Relaxed structures: F-43m ZrCoBi(110) on Pa-3 SrN2O6(110)

3 cells of ZrCoBi(110) on 1 of SrN2O6(110), with [1-1-2] along [001]; the film is strained by +1.7% and +1.7% in the plane and −1.4% along its normal. The learned potential PET-MAD placed the film on the substrate, for up to three pairs of terminations. DFT then relaxed up to 6 Å on each side of the interface, with the rest of the substrate held and the rest of the film rigid, and the same atoms of each slab alone.

The strained slab of F-43m ZrCoBi(110) alone (33 Bi, 33 Co and 33 Zr atoms), relaxed in r2SCAN+rVV10:
99
Lattice="7.684 0 0 0 10.8668 0 0 0 35.84" pbc="T T F"
Bi 4.949 2.866 6.945
Bi 2.387 6.488 6.945
Bi 7.51 10.11 6.945
Zr 2.394 1.06 7.341
Zr 7.516 4.683 7.341
Zr 4.955 8.305 7.341
Co 7.588 2.016 7.383
Co 5.027 5.639 7.383
Co 2.466 9.261 7.383
Zr 6.366 1.152 9.246
Zr 3.805 4.774 9.246
Zr 1.244 8.397 9.246
Co 3.701 1.981 9.283
Co 1.14 5.604 9.283
Co 6.263 9.226 9.283
Bi 1.251 2.968 9.394
Bi 6.374 6.59 9.394
Bi 3.813 10.213 9.394
Bi 5.034 2.926 11.442
Bi 2.473 6.548 11.442
Bi 7.595 10.171 11.442
Zr 2.457 1.105 11.493
Co 7.598 2.022 11.492
Zr 7.58 4.727 11.493
Co 5.037 5.644 11.492
Zr 5.018 8.349 11.493
Co 2.476 9.266 11.492
Zr 6.321 1.119 13.621
Co 3.755 2.021 13.62
Bi 1.211 2.939 13.62
Zr 3.76 4.742 13.621
Co 1.194 5.644 13.62
Bi 6.334 6.562 13.62
Zr 1.198 8.364 13.621
Co 6.317 9.266 13.62
Bi 3.773 10.184 13.62
Zr 2.479 1.119 15.772
Co 7.597 2.021 15.771
Bi 5.053 2.939 15.771
Zr 7.602 4.742 15.772
Co 5.036 5.644 15.771
Bi 2.492 6.562 15.771
Zr 5.04 8.364 15.772
Co 2.475 9.266 15.771
Bi 7.615 10.184 15.771
Zr 6.321 1.119 17.923
Co 3.755 2.021 17.922
Bi 1.211 2.939 17.922
Zr 3.76 4.742 17.923
Co 1.194 5.644 17.922
Bi 6.334 6.562 17.922
Zr 1.198 8.364 17.923
Co 6.317 9.266 17.922
Bi 3.773 10.184 17.922
Zr 2.479 1.119 20.075
Co 7.597 2.021 20.074
Bi 5.053 2.939 20.073
Zr 7.602 4.742 20.075
Co 5.036 5.644 20.074
Bi 2.492 6.562 20.073
Zr 5.04 8.364 20.075
Co 2.475 9.266 20.074
Bi 7.615 10.184 20.073
Zr 6.321 1.119 22.226
Co 3.755 2.021 22.225
Bi 1.211 2.939 22.224
Zr 3.76 4.742 22.226
Co 1.194 5.644 22.225
Bi 6.334 6.562 22.224
Zr 1.198 8.364 22.226
Co 6.317 9.266 22.225
Bi 3.773 10.184 22.224
Zr 2.465 1.11 24.34
Co 7.596 2.023 24.341
Zr 7.588 4.732 24.34
Co 5.035 5.645 24.341
Zr 5.027 8.354 24.34
Co 2.474 9.267 24.341
Bi 5.04 2.929 24.387
Bi 2.479 6.552 24.387
Bi 7.602 10.174 24.387
Bi 1.236 2.955 26.446
Bi 6.359 6.577 26.446
Bi 3.798 10.2 26.446
Co 3.717 1.996 26.544
Co 1.156 5.618 26.544
Co 6.278 9.24 26.544
Zr 6.343 1.137 26.583
Zr 3.782 4.759 26.583
Zr 1.221 8.382 26.583
Co 7.584 2.017 28.446
Co 5.023 5.64 28.446
Co 2.461 9.262 28.446
Zr 2.451 1.098 28.512
Zr 7.573 4.72 28.512
Zr 5.012 8.342 28.512
Bi 5.013 2.914 28.866
Bi 2.452 6.536 28.866
Bi 7.574 10.158 28.866
